Relaxed structures from a DFT study of these cases:
- a Zn vacancy near the interface of amorphous HfO2 on amorphous InGaZn4O7
- a Zn vacancy with added H near the interface of amorphous HfO2 on amorphous InGaZn4O7

They can include metastable forms and reference structures, such as a clean host or a free molecule. Learned potentials proposed many of the starting structures, and made any amorphous part.

A periodic cell (Ga11Hf40In11O157Zn43), relaxed in r2SCAN:
262
Lattice="11 0 0 0 11 0 0 0 26.5684" pbc="T T T"
O 4.383 8.583 0.175
O 10.98 7.059 0.535
O 2.97 6.432 0.699
In 1.501 2.425 0.884
O 6.784 8.899 0.913
O 9.748 9.423 0.895
Zn 7.342 7.029 1.059
Zn 0.202 10.699 1.064
O 6.187 5.471 1.315
Zn 5.89 1.728 1.451
O 1.312 4.395 1.514
Zn 2.882 8.286 1.526
O 5.178 10.907 1.535
O 1.866 9.868 1.611
In 8.005 10.44 1.556
O 10.883 1.482 2.044
Zn 4.439 5.913 2
Zn 10.215 7.843 2.173
Zn 3.351 10.97 2.206
O 7.794 1.355 2.288
O 2.64 1.761 2.52
Zn 5.543 9.058 2.484
O 5.387 3.172 2.606
O 8.909 4.002 2.633
Zn 6.934 4.267 2.671
O 8.461 7.125 2.714
Ga 9.305 2.237 2.769
O 4.289 7.692 2.931
Zn 1.504 5.057 3.281
O 3.482 5.301 3.636
O 7.077 9.855 3.594
O 0.126 6.398 3.664
Zn 0.982 1.697 3.75
In 3.755 3.088 3.803
O 10.233 9.036 3.99
In 9.081 5.566 4.059
O 4.002 10.463 4.061
Zn 8.185 8.469 4.281
Zn 5.814 0.032 4.493
O 9.904 1.716 4.513
O 1.724 3.378 4.497
O 7.121 4.755 4.609
O 2.192 8.24 4.556
Ga 3.624 6.929 4.653
Ga 0.418 7.823 4.813
Zn 10.081 10.785 4.813
O 5.107 1.87 5.018
O 1.226 0.169 5.117
Ga 2.709 9.918 5.172
Zn 6.401 3.217 5.425
O 8.298 7.069 5.571
O 10.037 4.775 5.817
O 5.037 7.323 5.811
Zn 1.023 4.498 5.976
Zn 6.479 6.019 6.033
Zn 9.521 2.891 6.092
O 2.354 5.946 6.163
O 9.059 10.399 6.42
O 6.047 10.669 6.548
O 0.195 7.777 6.644
Ga 1.169 1.184 6.697
O 5.266 4.319 6.743
Zn 4.724 1.233 6.791
O 7.746 2.296 6.785
O 3.184 9.37 6.911
O 0.339 2.767 6.998
Zn 5.241 8.853 7.011
Ga 7.7 0.413 7.088
In 9.397 6.368 7.212
O 2.888 1.089 7.329
Zn 3.64 5.1 7.385
Zn 2.083 7.539 7.54
Zn 10.309 9.312 7.52
O 7.437 5.562 7.872
O 0.494 10.862 7.86
In 6.51 3.634 8.367
O 5.216 1.978 8.511
Ga 2.623 10.448 8.459
O 3.579 6.689 8.642
O 10.515 5.391 8.684
O 9.393 7.982 8.708
Zn 0.424 3.685 8.834
O 2.414 4.055 8.838
O 6.182 8.348 8.85
O 7.743 0.196 8.96
Zn 3.266 2.323 9.146
O 1.98 8.81 9.245
In 6.424 6.406 9.542
O 4.234 10.306 9.478
Zn 5.78 0.436 9.585
Ga 0.234 0.603 9.595
In 8.047 9.211 9.646
Zn 4.106 8.361 9.734
O 2.049 0.757 9.796
O 10.456 2.227 9.819
O 5.275 4.734 9.945
Ga 9.969 6.221 10.206
O 7.496 3.404 10.253
In 3.301 5.408 10.345
Zn 8.197 1.623 10.445
O 10.319 10.245 10.423
O 8.139 6.409 10.839
O 3.844 2.27 11.055
In 0.961 8.921 11.064
O 6.415 1.093 11.275
O 0.063 7.141 11.293
O 4.223 7.174 11.298
Zn 5.657 3.027 11.4
O 10.283 4.617 11.406
In 3.555 0.18 11.538
Zn 8.325 4.511 11.6
Zn 10.664 2.723 11.742
O 7.963 9.348 11.681
O 2.331 4.744 12.047
O 5.016 9.758 12.07
Zn 9.381 10.649 12.107
O 1.731 10.438 12.164
O 9.072 1.612 12.258
Zn 2.597 2.801 12.387
Zn 8.107 7.616 12.554
Zn 0.459 5.565 12.652
Ga 4.88 8.1 12.754
Zn 6.468 10.856 12.817
O 0.903 2.103 13.067
O 5.156 4.027 13.127
O 1.556 8.181 13.286
O 6.355 7.139 13.394
O 3.97 0.927 13.526
O 8.191 4.229 13.514
O 1.733 6.745 13.596
Zn 3.442 5.099 13.711
Zn 0.983 0.141 13.836
Ga 8.317 2.394 13.83
O 9.412 6.867 13.779
O 10.153 10.138 13.78
O 6.643 1.701 13.987
Zn 6.436 5.164 13.952
Zn 10.645 8.286 14.154
O 7.11 9.71 14.329
O 2.958 3.257 14.388
O 10.908 4.497 14.538
O 4.388 8.486 14.558
Hf 4.89 2.354 14.693
Zn 4.03 10.495 14.866
Hf 1.105 2.962 15.046
O 2.122 10.045 15.112
O 9.323 1.631 15.167
Hf 9.277 5.444 15.283
Hf 2.413 7.903 15.267
Hf 8.727 10.451 15.345
O 3.211 5.978 15.472
Hf 6.517 7.977 15.497
O 7.247 6.012 15.552
O 0.896 1.172 15.774
O 0.494 7.77 15.876
O 5.148 3.95 16.006
O 8.429 8.449 16.116
O 4.768 0.902 16.153
O 8.258 3.904 16.209
O 10.324 10.013 16.48
O 7.604 0.519 16.62
O 1.86 3.595 16.847
O 5.762 9.219 16.91
O 5.387 6.657 17.013
Hf 1.302 10.511 16.971
Hf 3.458 4.847 17.128
O 9.759 6.107 17.141
Hf 8.801 2.188 17.18
O 2.792 8.774 17.155
Hf 6.629 4.792 17.347
Hf 10.115 8.109 17.395
Hf 5.867 0.162 17.701
O 10.251 3.582 18.07
Hf 4.422 8.008 18.143
O 2.052 0.879 18.162
O 10.187 1.047 18.254
O 7.268 2.89 18.284
O 3.024 6.324 18.437
Hf 0.936 2.445 18.531
O 4.92 4.315 18.5
O 0.343 9.434 18.588
O 7.656 5.885 18.767
O 8.769 8.69 18.882
O 4.699 9.948 18.941
O 7.455 0.272 19.072
O 5.121 1.546 19.242
Hf 9.546 5.188 19.2
O 2.305 3.854 19.321
O 0.304 6.889 19.323
Hf 9.342 10.648 19.553
O 5.589 7.496 19.811
Hf 4.196 3.278 20.084
Hf 1.822 5.71 20.163
Hf 7.195 2.014 20.306
Hf 7.64 7.719 20.259
O 8.632 3.677 20.37
Hf 1.038 8.793 20.36
O 0.605 2.042 20.511
O 2.373 10.342 20.542
Hf 4.341 10.996 20.567
O 10.918 4.717 20.745
O 8.978 1.158 20.824
O 2.673 7.61 20.774
O 8.963 6.446 20.941
O 10.852 10.359 21.032
O 5.897 3.433 21.127
O 3.326 1.701 21.179
O 3.618 5.074 21.218
O 8.339 9.527 21.27
O 6.147 0.54 21.449
Hf 9.986 2.774 21.574
Hf 4.687 7.353 21.661
Hf 1.567 0.751 21.818
O 4.683 9.448 21.887
O 10.95 7.982 22.036
O 6.693 7.99 22.145
O 1.395 5.903 22.341
Hf 10.194 5.919 22.497
O 7.875 2.534 22.67
O 5.774 5.879 22.657
Hf 6.566 10.042 22.708
Hf 9.877 9.845 22.833
O 10.839 1.171 22.938
O 1.762 3.26 22.988
Hf 6.556 4.056 22.988
O 1.603 9.733 22.975
O 10.311 3.946 23.216
Hf 2.986 4.689 23.165
O 8.276 5.463 23.446
O 3.587 7.212 23.379
Hf 1.573 7.714 23.4
O 8.276 10.863 23.551
O 4.638 3.473 23.659
O 2.366 0.985 23.773
O 8.851 8.222 23.752
Hf 7.097 7.066 24.077
O 5.718 0.573 24.234
O 10.992 6.725 24.441
Hf 0.547 2.463 24.493
O 6.042 8.867 24.508
Hf 7.765 1.475 24.662
O 10.765 9.663 24.735
Hf 4.063 1.859 24.857
Zn 9.141 4.118 24.908
O 2.491 5.616 24.914
O 7.191 3.545 24.984
Hf 1.832 10.414 24.967
O 9.551 2.065 25.113
O 2.171 8.403 25.236
O 5.605 6.099 25.272
Hf 3.904 7.131 25.5
O 2.394 2.868 25.623
Hf 9.88 8.052 25.618
O 10.979 4.087 25.748
O 3.653 10.992 25.763
O 8.21 6.968 25.883
O 0.826 0.827 26.072
Hf 5.545 10.147 26.067
O 7.291 0.321 26.3
Zn 5.901 4.356 26.256
O 5.119 2.549 26.394
Hf 1.124 5.566 26.449

A periodic cell (Ga11Hf40In11O157Zn43, charge +1, net moment 1 μB), relaxed in HSE06:
262
Lattice="11 0 0 0 11 0 0 0 26.5684" pbc="T T T"
O 4.39 8.61 0.155
O 10.978 7.074 0.519
O 2.983 6.449 0.663
In 1.502 2.446 0.892
O 6.784 8.92 0.918
O 9.748 9.441 0.889
Zn 7.347 7.045 1.064
Zn 0.206 10.725 1.064
O 6.183 5.49 1.311
Zn 5.896 1.756 1.456
O 1.317 4.417 1.493
Zn 2.89 8.314 1.494
In 8.005 10.453 1.546
O 5.176 10.935 1.522
O 1.879 9.901 1.578
O 10.886 1.515 2.038
Zn 4.431 5.941 1.992
Zn 3.349 0.001 2.217
Zn 10.2 7.834 2.176
O 7.814 1.36 2.262
O 2.636 1.79 2.518
Zn 5.546 9.087 2.493
O 5.376 3.189 2.611
O 8.892 4.015 2.679
Zn 6.913 4.301 2.696
O 8.454 7.126 2.734
Ga 9.303 2.256 2.77
O 4.273 7.722 2.914
Zn 1.487 5.074 3.269
O 3.468 5.329 3.629
O 7.071 9.872 3.599
O 0.101 6.403 3.681
Zn 0.975 1.72 3.757
In 3.742 3.115 3.794
O 10.223 9.049 4.004
In 9.053 5.578 4.102
O 3.992 10.463 4.06
Zn 8.18 8.472 4.292
Zn 5.795 0.047 4.509
O 9.901 1.726 4.508
O 1.716 3.407 4.48
O 7.096 4.772 4.634
Ga 3.622 6.957 4.627
O 2.176 8.244 4.585
Ga 0.396 7.827 4.826
Zn 10.066 10.799 4.833
O 5.063 1.903 5.027
O 1.238 0.198 5.131
Ga 2.7 9.927 5.176
Zn 6.378 3.232 5.46
O 8.272 7.078 5.61
O 5.013 7.324 5.801
O 9.995 4.794 5.859
Zn 0.985 4.507 5.965
Zn 9.509 2.894 6.097
Zn 6.458 6.023 6.084
O 2.321 5.93 6.187
O 9.039 10.429 6.44
O 6.03 10.697 6.548
O 0.153 7.784 6.647
Ga 1.166 1.198 6.712
Zn 4.689 1.258 6.798
O 7.73 2.305 6.802
O 5.257 4.327 6.778
O 3.192 9.409 6.912
O 0.336 2.781 6.993
Zn 5.239 8.862 6.981
Ga 7.676 0.431 7.107
In 9.341 6.379 7.268
O 2.864 1.11 7.397
Zn 3.623 5.11 7.395
Zn 2.031 7.508 7.531
Zn 10.28 9.322 7.521
O 0.478 10.876 7.857
O 7.386 5.59 7.974
In 6.489 3.648 8.399
O 5.202 1.979 8.524
Ga 2.6 10.434 8.471
O 10.508 5.454 8.729
O 3.518 6.674 8.668
Zn 0.402 3.73 8.829
O 9.384 8.009 8.752
O 6.163 8.315 8.805
O 2.389 4.045 8.923
O 7.692 0.167 8.975
Zn 3.24 2.3 9.175
O 1.934 8.784 9.192
O 4.183 10.28 9.531
Zn 5.722 0.417 9.567
Ga 0.202 0.626 9.569
In 7.961 9.174 9.627
In 6.337 6.394 9.689
Zn 4.157 8.34 9.682
O 10.454 2.249 9.777
O 2.008 0.682 9.859
O 5.23 4.633 9.946
O 7.46 3.353 10.289
Ga 9.949 6.228 10.273
In 3.314 5.407 10.352
O 10.301 10.275 10.418
Zn 8.079 1.552 10.491
O 8.117 6.39 10.889
In 0.878 8.919 10.937
O 3.764 2.234 11.1
O 4.666 7.062 11.118
O 6.308 1.028 11.297
Zn 5.598 2.984 11.38
O 10.267 4.616 11.401
O 0.018 7.161 11.42
In 3.492 0.131 11.581
Zn 8.312 4.479 11.598
Zn 10.57 2.694 11.685
O 7.923 9.321 11.663
O 2.334 4.931 12.145
Zn 9.37 10.58 12.113
O 4.909 9.676 12.155
O 1.738 10.22 12.23
O 9.022 1.541 12.259
Zn 2.502 2.892 12.324
Zn 8.054 7.604 12.591
O 2.602 7.718 12.559
Zn 0.412 5.546 12.702
Ga 4.799 7.998 12.779
Zn 6.419 10.754 12.805
O 0.854 2.114 12.969
O 5.178 3.956 13.153
O 8.205 4.173 13.52
O 6.31 7.087 13.455
O 3.947 0.821 13.565
O 1.806 7.514 13.564
Ga 8.301 2.336 13.843
Zn 3.54 4.955 13.761
O 9.381 6.826 13.816
O 10.15 10.01 13.769
Zn 0.998 10.987 13.841
O 6.638 1.639 14.019
Zn 6.47 5.115 13.952
O 2.92 3.145 14.34
Zn 10.622 8.206 14.283
O 7.122 9.651 14.339
O 10.962 4.552 14.479
Hf 4.866 2.25 14.688
O 4.404 8.382 14.68
Hf 1.053 2.877 14.949
Zn 4.013 10.383 14.869
O 2.121 9.802 15.148
O 9.373 1.63 15.17
Hf 9.271 5.394 15.305
O 3.071 5.852 15.392
Hf 8.732 10.372 15.352
Hf 6.493 7.927 15.529
O 0.986 1.025 15.583
O 7.248 5.97 15.586
Hf 2.552 7.804 15.674
O 0.569 7.631 15.889
O 5.067 3.896 15.996
O 8.459 8.415 16.124
O 4.766 0.826 16.167
O 8.242 3.857 16.194
O 10.387 9.914 16.427
O 7.623 0.48 16.592
O 1.761 3.503 16.766
O 5.334 6.685 16.971
O 5.8 9.186 16.98
Hf 1.31 10.521 16.972
Hf 3.382 4.721 17.109
Hf 8.781 2.15 17.18
O 9.77 6.085 17.156
Hf 6.596 4.751 17.333
Hf 10.145 8.081 17.432
O 2.813 8.88 17.373
Hf 5.897 0.145 17.711
O 2.041 0.938 18.098
O 10.212 3.553 18.056
O 10.229 1.028 18.184
O 2.972 6.34 18.237
Hf 4.498 8.006 18.246
O 7.251 2.893 18.272
Hf 0.913 2.468 18.527
O 4.884 4.322 18.472
O 0.308 9.51 18.613
O 7.623 5.833 18.722
O 8.784 8.7 18.862
O 7.519 0.318 19.04
O 4.801 9.946 19.007
O 5.141 1.547 19.245
O 2.337 3.909 19.179
Hf 9.48 5.14 19.182
O 0.38 7.007 19.292
Hf 9.395 10.652 19.548
O 5.659 7.477 19.84
Hf 4.203 3.295 20.078
Hf 1.846 5.756 20.083
Hf 7.21 2.018 20.313
Hf 7.686 7.777 20.293
Hf 1.093 8.826 20.34
O 8.638 3.676 20.365
O 0.632 2.078 20.509
O 2.412 10.38 20.524
Hf 4.371 0.036 20.58
O 2.793 7.63 20.6
O 10.947 4.761 20.668
O 9.016 1.176 20.799
O 8.992 6.46 20.885
O 10.901 10.393 21.037
O 5.906 3.46 21.098
O 3.332 1.736 21.167
O 3.585 5.049 21.163
O 8.404 9.541 21.244
O 6.178 0.557 21.447
Hf 10.004 2.778 21.573
Hf 4.711 7.433 21.683
Hf 1.584 0.765 21.816
O 4.699 9.495 21.916
O 10.976 8.029 22.022
O 6.72 8.047 22.155
O 1.417 5.981 22.275
Hf 10.229 5.942 22.444
O 7.874 2.562 22.639
O 5.761 5.924 22.64
Hf 9.892 9.876 22.825
Hf 6.565 10.093 22.761
O 10.86 1.214 22.922
O 1.772 3.324 23.017
Hf 6.566 4.099 22.958
O 1.658 9.755 22.968
Hf 2.999 4.748 23.132
O 10.319 3.998 23.167
O 3.562 7.245 23.347
O 8.279 5.517 23.392
Hf 1.544 7.745 23.436
O 8.297 10.912 23.531
O 4.643 3.52 23.641
O 2.368 1.03 23.765
O 8.843 8.29 23.767
Hf 7.116 7.098 24.082
O 5.743 0.594 24.215
O 10.967 6.747 24.412
Hf 0.574 2.489 24.497
O 6.037 8.891 24.508
Hf 7.773 1.514 24.66
O 10.81 9.659 24.704
Hf 4.072 1.91 24.854
O 7.212 3.59 24.941
Zn 9.162 4.156 24.864
O 2.473 5.674 24.877
Hf 1.863 10.45 24.963
O 9.563 2.11 25.077
O 2.185 8.436 25.244
O 5.611 6.133 25.252
Hf 3.911 7.164 25.481
O 2.417 2.885 25.648
Hf 9.881 8.083 25.619
O 3.679 0.033 25.732
O -0.001 4.115 25.715
O 8.218 6.99 25.877
O 0.836 0.854 26.054
Hf 5.555 10.174 26.079
Zn 5.929 4.391 26.238
O 7.315 0.33 26.277
O 5.17 2.568 26.363
Hf 1.134 5.588 26.439

A periodic cell (Ga11Hf40In11O157Zn43), relaxed in HSE06:
262
Lattice="11 0 0 0 11 0 0 0 26.5684" pbc="T T T"
O 4.386 8.594 0.153
O 10.974 7.062 0.525
O 2.971 6.444 0.677
In 1.496 2.436 0.885
O 6.782 8.904 0.919
O 9.748 9.428 0.899
Zn 7.35 7.031 1.063
Zn 0.204 10.712 1.067
O 6.185 5.476 1.314
Zn 5.9 1.736 1.445
O 1.311 4.405 1.493
Zn 2.891 8.304 1.506
In 8.003 10.438 1.547
O 5.175 10.918 1.517
O 1.876 9.888 1.59
O 10.889 1.504 2.043
Zn 4.438 5.941 1.994
Zn 10.205 7.829 2.181
Zn 3.351 10.994 2.212
O 7.82 1.347 2.263
O 2.64 1.785 2.511
Zn 5.544 9.077 2.496
O 5.391 3.17 2.604
O 8.9 4.004 2.684
Zn 6.92 4.29 2.698
O 8.46 7.116 2.735
Ga 9.307 2.243 2.776
O 4.273 7.712 2.922
Zn 1.498 5.066 3.264
O 3.48 5.313 3.621
O 7.074 9.86 3.598
O 0.113 6.399 3.686
Zn 0.983 1.714 3.757
In 3.755 3.106 3.786
O 10.23 9.041 4.011
In 9.063 5.572 4.106
O 3.998 10.471 4.059
Zn 8.188 8.465 4.293
Zn 5.806 0.048 4.506
O 9.909 1.72 4.512
O 1.727 3.4 4.478
O 7.106 4.772 4.631
Ga 3.616 6.934 4.649
O 2.183 8.246 4.577
Ga 0.407 7.824 4.833
Zn 10.088 10.792 4.846
O 5.082 1.906 5.022
O 1.242 0.196 5.135
Ga 2.708 9.926 5.174
Zn 6.393 3.235 5.47
O 8.295 7.072 5.609
O 5.033 7.332 5.788
O 10.016 4.797 5.863
Zn 1.007 4.507 5.961
Zn 9.531 2.895 6.102
Zn 6.466 6.024 6.087
O 2.356 5.935 6.152
O 9.071 10.43 6.456
O 6.058 10.705 6.538
Ga 1.18 1.199 6.722
O 0.186 7.787 6.659
Zn 4.715 1.261 6.797
O 7.752 2.31 6.799
O 5.273 4.335 6.776
O 3.201 9.402 6.905
O 0.354 2.787 6.997
Zn 5.266 8.865 6.976
Ga 7.703 0.436 7.108
In 9.356 6.378 7.277
O 2.889 1.113 7.369
Zn 3.627 5.098 7.403
Zn 2.058 7.529 7.533
Zn 10.319 9.327 7.557
O 0.513 10.881 7.876
O 7.402 5.594 7.967
In 6.507 3.663 8.408
O 5.224 1.994 8.516
Ga 2.631 10.448 8.465
O 3.52 6.676 8.641
O 9.386 8.008 8.733
Zn 0.427 3.735 8.846
O 10.511 5.454 8.752
O 6.199 8.325 8.768
O 2.416 4.064 8.902
O 7.724 0.186 8.975
Zn 3.266 2.322 9.177
O 1.99 8.803 9.224
O 4.231 10.297 9.488
Zn 5.751 0.439 9.565
Ga 0.253 0.606 9.618
Zn 4.173 8.361 9.65
In 7.983 9.185 9.615
In 6.356 6.411 9.685
O 2.067 0.712 9.838
O 10.525 2.248 9.817
O 5.25 4.638 9.937
O 7.497 3.378 10.295
Ga 9.962 6.26 10.292
In 3.342 5.439 10.36
O 10.373 10.227 10.422
Zn 8.106 1.573 10.499
O 8.12 6.415 10.894
O 4.715 7.081 11.047
O 3.79 2.258 11.099
In 1.052 8.89 11.052
O 6.332 1.045 11.295
Zn 5.618 3.006 11.389
O 10.97 7.235 11.435
O 10.317 4.671 11.45
In 3.506 0.168 11.581
Zn 8.355 4.511 11.608
O 7.907 9.366 11.648
Zn 10.61 2.747 11.72
O 2.374 4.883 12.122
O 4.871 9.683 12.134
Zn 9.423 10.583 12.075
O 9.058 1.562 12.249
O 1.699 10.388 12.235
Zn 2.543 2.873 12.37
O 2.617 7.663 12.431
Zn 7.96 7.644 12.598
Zn 0.553 5.657 12.696
Ga 4.614 7.998 12.746
Zn 6.437 10.694 12.735
O 0.867 2.161 13.037
O 5.178 3.977 13.15
O 6.193 7.103 13.439
O 8.208 4.192 13.525
O 1.676 7.44 13.515
O 3.938 0.887 13.562
Ga 8.298 2.348 13.816
Zn 3.537 5.018 13.755
O 9.295 6.893 13.826
O 10.139 10.041 13.761
Zn 0.943 0.108 13.862
Zn 6.46 5.144 13.946
O 6.639 1.658 14.009
Zn 10.695 8.2 14.08
O 7.102 9.638 14.305
O 2.947 3.211 14.38
O 10.976 4.606 14.51
Hf 4.887 2.285 14.69
O 4.355 8.451 14.668
Zn 3.986 10.44 14.858
Hf 1.087 2.968 15.004
O 2.071 9.918 15.132
O 9.325 1.618 15.157
Hf 9.268 5.438 15.276
Hf 8.704 10.391 15.322
O 3.091 5.92 15.411
Hf 2.451 7.865 15.499
Hf 6.447 7.943 15.487
O 7.232 5.997 15.576
O 0.926 1.134 15.671
O 0.479 7.679 15.832
O 5.108 3.931 15.997
O 8.393 8.455 16.14
O 4.76 0.853 16.165
O 8.258 3.891 16.206
O 10.333 9.977 16.428
O 7.605 0.482 16.598
O 1.823 3.57 16.821
O 5.755 9.181 16.948
O 5.311 6.64 16.985
Hf 1.264 10.538 16.969
Hf 3.439 4.8 17.115
Hf 8.788 2.159 17.157
O 9.745 6.106 17.151
Hf 6.613 4.762 17.331
O 2.755 8.812 17.292
Hf 10.073 8.114 17.36
Hf 5.876 0.135 17.698
O 2.03 0.916 18.125
O 10.232 3.563 18.052
O 10.202 1.032 18.209
Hf 4.444 7.997 18.197
O 7.256 2.874 18.26
O 3.003 6.315 18.369
Hf 0.922 2.467 18.536
O 4.901 4.298 18.483
O 0.281 9.469 18.585
O 7.628 5.852 18.751
O 8.765 8.682 18.874
O 7.48 0.277 19.05
O 4.737 9.937 18.971
O 5.129 1.533 19.246
Hf 9.503 5.155 19.186
O 2.32 3.868 19.274
O 0.366 6.944 19.346
Hf 9.364 10.638 19.542
O 5.612 7.48 19.822
Hf 4.197 3.274 20.081
Hf 1.839 5.725 20.135
Hf 7.196 2.001 20.29
Hf 7.657 7.731 20.269
Hf 1.05 8.788 20.328
O 8.629 3.662 20.352
O 0.608 2.048 20.51
O 2.385 10.346 20.526
Hf 4.351 0.003 20.572
O 10.921 4.725 20.704
O 2.725 7.617 20.706
O 8.989 1.156 20.8
O 8.978 6.442 20.906
O 10.87 10.358 21.027
O 5.902 3.43 21.109
O 3.323 1.701 21.169
O 3.613 5.058 21.196
O 8.365 9.521 21.257
O 6.159 0.536 21.442
Hf 9.982 2.763 21.57
Hf 4.696 7.383 21.672
Hf 1.567 0.74 21.807
O 4.693 9.459 21.9
O 10.962 7.998 22.029
O 6.705 8.004 22.144
O 1.404 5.931 22.311
Hf 10.216 5.917 22.46
O 7.883 2.542 22.652
O 5.769 5.893 22.654
Hf 6.572 10.055 22.724
Hf 9.882 9.846 22.823
O 10.848 1.187 22.922
O 1.776 3.295 23.013
Hf 6.564 4.067 22.964
O 1.623 9.743 22.972
O 10.317 3.962 23.183
Hf 3.002 4.719 23.152
O 8.281 5.484 23.413
O 3.571 7.211 23.362
Hf 1.557 7.726 23.408
O 8.288 10.879 23.536
O 4.644 3.489 23.647
O 2.358 1.003 23.764
O 8.846 8.25 23.759
Hf 7.107 7.073 24.078
O 5.737 0.578 24.22
O 10.984 6.734 24.424
Hf 0.566 2.469 24.487
O 6.048 8.874 24.499
Hf 7.77 1.484 24.654
O 10.786 9.653 24.718
Hf 4.066 1.877 24.851
Zn 9.155 4.124 24.874
O 2.488 5.634 24.901
O 7.202 3.56 24.953
Hf 1.845 10.428 24.96
O 9.557 2.083 25.088
O 2.179 8.415 25.228
O 5.606 6.116 25.263
Hf 3.903 7.142 25.488
O 2.408 2.86 25.639
Hf 9.882 8.062 25.615
O 3.67 0.004 25.729
O 10.995 4.094 25.724
O 8.215 6.975 25.878
O 0.831 0.835 26.061
Hf 5.553 10.154 26.067
Zn 5.918 4.369 26.242
O 7.308 0.315 26.283
O 5.149 2.551 26.368
Hf 1.126 5.575 26.437
